Relaxed structures: P-6m2 WC(10-11) on Fd-3m Ge(110)

4 cells of WC(10-11) on 2 of Ge(110), with [11-2-3] along [1-10]; the film is strained by +4.3% and −1.4% in the plane and −0.7% along its normal. The learned potential PET-MAD placed the film on the substrate, for up to three pairs of terminations. DFT then relaxed up to 6 Å on each side of the interface, with the rest of the substrate held and the rest of the film rigid, and the same atoms of each slab alone.

The interface (28 C, 44 Ge, 4 H and 28 W atoms), relaxed in r2SCAN+rVV10:
104
Lattice="4.0008 0 0 0 11.316 0 0 0 48" pbc="T T F"
H 0.011 1.942 6.641
H 2.002 5.136 6.637
H 0.011 7.6 6.641
H 2.002 10.794 6.637
Ge 0.004 2.852 7.883
Ge 2.004 4.229 7.883
Ge 0.004 8.509 7.883
Ge 2.004 9.887 7.883
Ge 2.004 0.001 9.854
Ge 0.004 1.418 9.854
Ge 2.004 5.659 9.854
Ge 0.004 7.076 9.854
Ge 0.002 2.829 11.856
Ge 2.003 4.246 11.856
Ge 0.002 8.487 11.856
Ge 2.003 9.904 11.856
Ge 2 0 13.857
Ge 0 1.414 13.857
Ge 2 5.658 13.857
Ge 0 7.073 13.857
Ge 0 2.829 15.857
Ge 2 4.244 15.857
Ge 0 8.487 15.857
Ge 2 9.902 15.857
Ge 2 0 17.858
Ge 0 1.414 17.858
Ge 2 5.658 17.858
Ge 0 7.073 17.858
Ge 0 2.829 19.858
Ge 2 4.244 19.858
Ge 0 8.487 19.858
Ge 2 9.902 19.858
Ge 2 0 21.858
Ge 0 1.414 21.858
Ge 2 5.658 21.858
Ge 0 7.073 21.858
Ge 1.991 9.823 23.771
Ge 3.978 2.902 23.86
Ge 1.994 4.314 23.923
Ge 0.006 8.437 23.871
Ge 1.863 0.043 25.603
Ge 3.842 1.439 25.804
Ge 0.114 7.082 25.927
Ge 2.114 5.665 26.017
Ge 1.639 10.446 27.805
Ge 0.119 8.488 27.983
Ge 3.606 1.614 28.311
Ge 2.355 4.628 28.303
W 1.565 0.744 29.857
W 0.521 3.562 29.857
W 3.561 6.435 29.875
W 2.508 9.179 29.881
C 1.536 5.568 30.121
C 2.508 2.703 30.191
C 3.536 11.234 30.246
C 0.527 8.402 30.266
W 3.504 1.505 31.714
W 2.504 4.349 31.688
W 1.518 7.169 31.704
W 0.482 10.004 31.709
C 1.514 0.702 32.044
C 0.498 3.534 31.997
C 3.508 6.362 31.995
C 2.495 9.201 32.045
W 1.468 2.313 33.585
W 0.473 5.145 33.576
W 3.471 7.975 33.587
W 2.457 10.801 33.596
C 3.461 1.498 33.901
C 2.463 4.33 33.883
C 1.459 7.153 33.891
C 0.454 9.982 33.901
W 0.431 0.278 35.45
W 3.431 3.107 35.45
W 2.431 5.936 35.45
W 1.431 8.765 35.45
C 1.424 2.291 35.767
C 0.423 5.12 35.767
C 3.424 7.949 35.767
C 2.424 10.778 35.767
W 2.397 1.071 37.327
W 1.397 3.9 37.327
W 0.396 6.729 37.327
W 3.397 9.558 37.327
C 0.386 0.25 37.634
C 3.387 3.079 37.634
C 2.386 5.908 37.634
C 1.386 8.737 37.634
W 0.36 1.866 39.22
W 3.361 4.695 39.22
W 2.36 7.524 39.22
W 1.36 10.353 39.22
C 2.362 1.054 39.513
C 1.362 3.883 39.513
C 0.362 6.712 39.513
C 3.362 9.541 39.513
W 2.371 2.692 41.057
W 1.371 5.521 41.057
W 0.371 8.35 41.057
W 3.372 11.179 41.057
C 0.28 1.839 41.343
C 3.281 4.668 41.343
C 2.28 7.497 41.343
C 1.28 10.326 41.343

The strained slab of P-6m2 WC(10-11) alone (28 C and 28 W atoms), relaxed in r2SCAN+rVV10:
56
Lattice="4.0008 0 0 0 11.316 0 0 0 25.6" pbc="T T F"
W 1.559 0.748 7.096
W 0.559 3.577 7.096
W 3.559 6.406 7.096
W 2.559 9.235 7.096
C 2.533 2.749 7.301
C 1.533 5.578 7.302
C 0.532 8.407 7.301
C 3.533 11.236 7.302
W 3.502 1.533 8.873
W 2.502 4.362 8.873
W 1.502 7.191 8.873
W 0.502 10.02 8.873
C 1.501 0.718 9.171
C 0.501 3.547 9.171
C 3.501 6.376 9.171
C 2.501 9.205 9.171
W 1.468 2.331 10.745
W 0.468 5.16 10.745
W 3.468 7.989 10.745
W 2.468 10.818 10.745
C 3.459 1.514 11.059
C 2.459 4.343 11.059
C 1.458 7.172 11.059
C 0.458 10.001 11.059
W 0.431 0.295 12.612
W 3.431 3.124 12.612
W 2.431 5.953 12.612
W 1.431 8.782 12.612
C 1.424 2.307 12.93
C 0.423 5.136 12.93
C 3.424 7.965 12.93
C 2.424 10.794 12.93
W 2.397 1.088 14.49
W 1.397 3.917 14.49
W 0.396 6.746 14.49
W 3.397 9.575 14.49
C 0.386 0.266 14.797
C 3.387 3.095 14.797
C 2.386 5.924 14.797
C 1.386 8.753 14.797
W 0.36 1.883 16.383
W 3.361 4.712 16.383
W 2.36 7.541 16.383
W 1.36 10.37 16.383
C 2.362 1.071 16.675
C 1.362 3.9 16.675
C 0.362 6.729 16.675
C 3.362 9.558 16.675
W 2.371 2.708 18.22
W 1.371 5.537 18.22
W 0.371 8.367 18.22
W 3.372 11.195 18.22
C 0.28 1.856 18.506
C 3.281 4.685 18.506
C 2.28 7.514 18.506
C 1.28 10.343 18.506
